Relaxed structures: Zn0.75Mg0.25Se/In0.3125Al0.6875P on Ge(110)

Each layer is strained to the substrate's lattice, and an alloy is one quasirandom cell.

A superlattice of the two layers (Al22In10Mg8P32Se32Zn24), relaxed in r2SCAN:
128
Lattice="7.9903 0 0 0 11.3 0 0 0 32.056" pbc="T T T"
Zn 4.019 0.028 0.872
Zn 4 5.771 0.912
Zn 7.978 5.774 0.851
Zn 7.967 0.021 0.963
Se 5.987 4.261 1.003
Se 5.992 9.816 0.973
Se 1.999 9.862 0.968
Se 1.993 4.333 1.14
Se 3.992 1.381 2.92
Se 7.983 1.329 3.047
Zn 1.978 2.769 3.044
Zn 6.004 2.761 2.98
Se 7.983 7.043 2.966
Se 3.998 7.077 3.002
Zn 1.98 8.458 2.984
Zn 6.008 8.456 3.03
Se 1.948 9.839 4.998
Mg 4.003 0.004 5.05
Se 5.989 4.046 5.057
Se 1.995 4.068 5.114
Mg 4.004 5.589 5.068
Mg 7.975 5.586 5.055
Se 6.034 9.791 5.096
Zn 7.972 11.274 5.085
Se 7.985 1.338 7.14
Mg 1.99 8.465 7.132
Se 3.992 1.386 7.186
Zn 1.979 2.768 7.187
Zn 6.002 2.768 7.154
Se 4.045 6.997 7.18
Se 7.944 6.981 7.176
Zn 6.006 8.447 7.168
Se 1.989 4.192 9.188
Se 5.998 4.169 9.175
Zn 4.01 5.598 9.185
Zn 7.973 5.598 9.182
Se 1.998 9.921 9.196
Se 5.992 9.86 9.176
Zn 4.013 11.292 9.182
Zn 7.971 11.284 9.178
Se 0 7.046 11.15
Zn 1.984 8.469 11.141
Se 7.98 1.345 11.199
Se 4 1.394 11.159
Zn 1.981 2.767 11.194
Zn 6.005 2.769 11.188
Se 3.994 7.067 11.151
Zn 6.006 8.464 11.193
Se 1.996 4.094 13.248
Se 5.991 4.078 13.241
Mg 4.006 5.594 13.225
Mg 7.977 5.593 13.238
Se 1.948 9.805 13.186
Zn 7.968 11.249 13.219
Se 6.039 9.74 13.306
Mg 4.01 11.276 13.26
Se 7.985 1.449 15.184
Se 4 1.501 15.303
Mg 1.987 8.429 15.316
Zn 1.978 2.929 15.435
Zn 6.013 2.922 15.432
Se 4.06 6.945 15.398
Se 7.93 6.919 15.429
Zn 6.011 8.487 15.455
P 2 9.89 17.283
In 7.972 0.025 17.405
P 5.992 4.23 17.374
P 2 4.284 17.35
Al 4.022 5.556 17.415
P 5.994 9.78 17.38
In 4.015 0.02 17.482
Al 7.966 5.557 17.463
P 0 1.661 19.322
Al 2.016 2.948 19.316
P 4.1 6.982 19.302
P 7.89 7.016 19.334
In 2.017 8.439 19.327
Al 5.977 8.428 19.313
Al 5.979 2.938 19.371
P 3.999 1.578 19.47
P 2 4.427 21.174
Al 4.03 0.029 21.303
In 7.96 0.014 21.266
P 5.994 4.325 21.318
Al 4.024 5.691 21.287
Al 7.964 5.695 21.296
P 5.891 9.81 21.264
P 2.102 9.927 21.388
P 4.114 1.48 23.165
P 7.883 1.564 23.245
In 2.02 2.928 23.219
Al 5.98 2.932 23.243
P 0.003 7.091 23.237
P 3.993 7.066 23.245
Al 2.014 8.446 23.239
Al 5.977 8.431 23.227
P 1.996 9.844 25.131
In 4.027 0.036 25.236
In 7.957 0.037 25.239
P 5.981 4.293 25.204
Al 4.023 5.68 25.201
Al 7.961 5.685 25.198
P 5.992 9.735 25.215
P 2.006 4.399 25.295
P 0.004 1.655 27.198
Al 5.981 2.945 27.196
Al 2.012 2.96 27.191
P 4.108 6.984 27.172
P 7.881 7.008 27.172
In 2.012 8.419 27.208
Al 5.98 8.424 27.175
P 3.995 1.573 27.275
Al 4.031 0.058 29.132
P 1.999 4.415 29.07
Al 4.029 5.684 29.147
Al 7.96 5.691 29.135
P 5.892 9.854 29.082
In 7.954 0.055 29.173
P 5.996 4.297 29.177
P 2.098 9.97 29.221
In 2.02 2.813 31.03
P 0.002 7.148 31.012
Al 2.018 8.447 31.023
Al 5.973 8.432 30.991
P 4.117 1.403 31.067
Al 5.984 2.843 31.059
P 3.993 7.105 31.052
P 7.884 1.491 31.239
